Relaxed structures from a DFT study of these cases:
- an antiparallel bilayer of HfS2 in AbC AcB stacking; under a vertical pressure of 8 GPa, sites lettered from the bottom, anions in capitals
- an antiparallel bilayer of HfS2 midway between AbC AcB and AbC BaC stacking; under a vertical pressure of 8 GPa, sites lettered from the bottom, anions in capitals
- an antiparallel bilayer of HfS2 in AbC CbA stacking; under a vertical pressure of 8 GPa, sites lettered from the bottom, anions in capitals
- an antiparallel bilayer of HfS2 sliding from AbC AcB to AbC BaC stacking; under a vertical pressure of 8 GPa, sites lettered from the bottom, anions in capitals
- an antiparallel bilayer of HfS2 with its upper layer shifted 1/6 of the cell's long diagonal from AbC CbA stacking; under a vertical pressure of 8 GPa, sites lettered from the bottom, anions in capitals
- an antiparallel bilayer of HfS2 with its upper layer shifted 5/12 of the cell's long diagonal from AbC CbA stacking; under a vertical pressure of 8 GPa, sites lettered from the bottom, anions in capitals

They can include metastable forms, forms that only their symmetry keeps from distorting, and reference structures, such as a clean host or a free molecule. Many lattices were held, and may come from another functional.

A free-standing sheet (2 Hf and 4 S atoms), relaxed in r2SCAN+rVV10 under a vertical pressure of 8 GPa:
6
Lattice="3.1411 -1.8135 0 3.1411 1.8135 0 0 0 23" pbc="T T F"
S 0 0 7.219
Hf 2.094 0 8.613
S 4.188 0 10.011
S 4.188 0 12.989
Hf 2.094 0 14.387
S 0 0 15.781

A free-standing sheet (2 Hf and 4 S atoms), relaxed in r2SCAN+rVV10 with the layers' lateral shift held under a vertical pressure of 8 GPa:
6
Lattice="3.1411 -1.8135 0 3.1411 1.8135 0 0 0 23" pbc="T T F"
S 0.005 0 7.316
Hf 2.103 0 8.71
S 4.175 0 10.111
S 5.252 0 12.889
Hf 3.128 0 14.29
S 1.043 0 15.684

A free-standing sheet (2 Hf and 4 S atoms), relaxed in r2SCAN+rVV10 under a vertical pressure of 8 GPa:
6
Lattice="3.1411 -1.8135 0 3.1411 1.8135 0 0 0 23" pbc="T T F"
S 0 0 7.43
Hf 2.094 0 8.823
S 4.188 0 10.229
S 0 0 12.772
Hf 4.188 0 14.176
S 2.094 0 15.569

A free-standing sheet (2 Hf and 4 S atoms), relaxed in r2SCAN+rVV10 with the layers' lateral shift held under a vertical pressure of 8 GPa:
6
Lattice="3.1411 -1.8135 0 3.1411 1.8135 0 0 0 23" pbc="T T F"
S 6.279 0 7.411
Hf 2.094 0 8.804
S 4.191 0 10.209
S 0.516 0 12.792
Hf 4.719 0 14.196
S 2.618 0 15.589

A free-standing sheet (2 Hf and 4 S atoms), relaxed in r2SCAN+rVV10 with the layers' lateral shift held under a vertical pressure of 8 GPa:
6
Lattice="3.1411 -1.8135 0 3.1411 1.8135 0 0 0 23" pbc="T T F"
S 6.28 0 7.394
Hf 2.099 0 8.788
S 4.185 0 10.191
S 1.044 0 12.809
Hf 5.24 0 14.212
S 3.139 0 15.606

A free-standing sheet (2 Hf and 4 S atoms), relaxed in rev-vdW-DF2 under a vertical pressure of 8 GPa:
6
Lattice="3.1325 -1.8085 0 3.1325 1.8085 0 0 0 24" pbc="T T F"
S 0 0 7.718
Hf 2.088 0 9.127
S 4.177 0 10.539
S 4.177 0 13.461
Hf 2.088 0 14.873
S 0 0 16.282

A free-standing sheet (2 Hf and 4 S atoms), relaxed in rev-vdW-DF2 with the layers' lateral shift held under a vertical pressure of 8 GPa:
6
Lattice="3.1325 -1.8085 0 3.1325 1.8085 0 0 0 24" pbc="T T F"
S 0.004 0 7.813
Hf 2.097 0 9.221
S 4.163 0 10.637
S 5.239 0 13.363
Hf 3.118 0 14.779
S 1.041 0 16.187

A free-standing sheet (2 Hf and 4 S atoms), relaxed in rev-vdW-DF2 under a vertical pressure of 8 GPa:
6
Lattice="3.1325 -1.8085 0 3.1325 1.8085 0 0 0 24" pbc="T T F"
S 0 0 7.928
Hf 2.088 0 9.334
S 4.177 0 10.757
S 0 0 13.245
Hf 4.177 0 14.665
S 2.088 0 16.071

A free-standing sheet (2 Hf and 4 S atoms), relaxed in rev-vdW-DF2 with the layers' lateral shift held under a vertical pressure of 8 GPa:
6
Lattice="3.1325 -1.8085 0 3.1325 1.8085 0 0 0 24" pbc="T T F"
S 6.261 0 7.909
Hf 2.09 0 9.315
S 4.179 0 10.736
S 0.514 0 13.264
Hf 4.707 0 14.684
S 2.61 0 16.091

A free-standing sheet (2 Hf and 4 S atoms), relaxed in rev-vdW-DF2 with the layers' lateral shift held under a vertical pressure of 8 GPa:
6
Lattice="3.1325 -1.8085 0 3.1325 1.8085 0 0 0 24" pbc="T T F"
S 6.262 0 7.892
Hf 2.095 0 9.299
S 4.173 0 10.719
S 1.04 0 13.281
Hf 5.227 0 14.701
S 3.13 0 16.108

A free-standing sheet (2 Hf and 4 S atoms), relaxed in optB86b-vdW under a vertical pressure of 8 GPa:
6
Lattice="3.1285 -1.8062 0 3.1285 1.8062 0 0 0 24" pbc="T T F"
S 0 0 7.713
Hf 2.086 0 9.124
S 4.171 0 10.539
S 4.171 0 13.461
Hf 2.086 0 14.876
S 0 0 16.287

A free-standing sheet (2 Hf and 4 S atoms), relaxed in optB86b-vdW with the layers' lateral shift held under a vertical pressure of 8 GPa:
6
Lattice="3.1285 -1.8062 0 3.1285 1.8062 0 0 0 24" pbc="T T F"
S 0.005 0 7.808
Hf 2.094 0 9.218
S 4.158 0 10.636
S 5.232 0 13.363
Hf 3.114 0 14.782
S 1.04 0 16.192

A free-standing sheet (2 Hf and 4 S atoms), relaxed in optB86b-vdW under a vertical pressure of 8 GPa:
6
Lattice="3.1285 -1.8062 0 3.1285 1.8062 0 0 0 24" pbc="T T F"
S 0 0 7.923
Hf 2.086 0 9.331
S 4.171 0 10.755
S 0 0 13.246
Hf 4.171 0 14.668
S 2.086 0 16.077

A free-standing sheet (2 Hf and 4 S atoms), relaxed in optB86b-vdW with the layers' lateral shift held under a vertical pressure of 8 GPa:
6
Lattice="3.1285 -1.8062 0 3.1285 1.8062 0 0 0 24" pbc="T T F"
S 6.254 0 7.903
Hf 2.087 0 9.312
S 4.173 0 10.735
S 0.513 0 13.266
Hf 4.701 0 14.687
S 2.607 0 16.096

A free-standing sheet (2 Hf and 4 S atoms), relaxed in optB86b-vdW with the layers' lateral shift held under a vertical pressure of 8 GPa:
6
Lattice="3.1285 -1.8062 0 3.1285 1.8062 0 0 0 24" pbc="T T F"
S 6.254 0 7.887
Hf 2.092 0 9.296
S 4.167 0 10.718
S 1.039 0 13.282
Hf 5.221 0 14.704
S 3.126 0 16.113

A free-standing sheet (2 Hf and 4 S atoms), relaxed in LDA under a vertical pressure of 8 GPa:
6
Lattice="3.0868 -1.7822 0 3.0868 1.7822 0 0 0 23" pbc="T T F"
S 0 0 7.279
Hf 2.058 0 8.679
S 4.116 0 10.085
S 4.116 0 12.915
Hf 2.058 0 14.321
S 0 0 15.721

A free-standing sheet (2 Hf and 4 S atoms), relaxed in LDA with the layers' lateral shift held under a vertical pressure of 8 GPa:
6
Lattice="3.0868 -1.7822 0 3.0868 1.7822 0 0 0 23" pbc="T T F"
S 0.003 0 7.368
Hf 2.065 0 8.768
S 4.106 0 10.179
S 5.16 0 12.821
Hf 3.073 0 14.232
S 1.028 0 15.632

A free-standing sheet (2 Hf and 4 S atoms), relaxed in LDA under a vertical pressure of 8 GPa:
6
Lattice="3.0868 -1.7822 0 3.0868 1.7822 0 0 0 23" pbc="T T F"
S 0 0 7.477
Hf 2.058 0 8.875
S 4.116 0 10.293
S 0 0 12.709
Hf 4.116 0 14.124
S 2.058 0 15.522

A free-standing sheet (2 Hf and 4 S atoms), relaxed in LDA with the layers' lateral shift held under a vertical pressure of 8 GPa:
6
Lattice="3.0868 -1.7822 0 3.0868 1.7822 0 0 0 23" pbc="T T F"
S 6.17 0 7.459
Hf 2.061 0 8.857
S 4.116 0 10.274
S 0.506 0 12.728
Hf 4.64 0 14.142
S 2.571 0 15.54

A free-standing sheet (2 Hf and 4 S atoms), relaxed in LDA with the layers' lateral shift held under a vertical pressure of 8 GPa:
6
Lattice="3.0868 -1.7822 0 3.0868 1.7822 0 0 0 23" pbc="T T F"
S 6.17 0 7.442
Hf 2.066 0 8.841
S 4.111 0 10.256
S 1.024 0 12.744
Hf 5.153 0 14.159
S 3.083 0 15.558

A free-standing sheet (2 Hf and 4 S atoms), relaxed in r2SCAN+rVV10 with the layers' lateral shift held under a vertical pressure of 8 GPa:
6
Lattice="3.1411 -1.8135 0 3.1411 1.8135 0 0 0 23" pbc="T T F"
S 3.14 1.809 7.359
Hf 2.098 -0.009 8.753
S 4.186 0.013 10.155
S 1.045 0.44 12.845
Hf 5.239 0.462 14.247
S 3.14 0.458 15.641
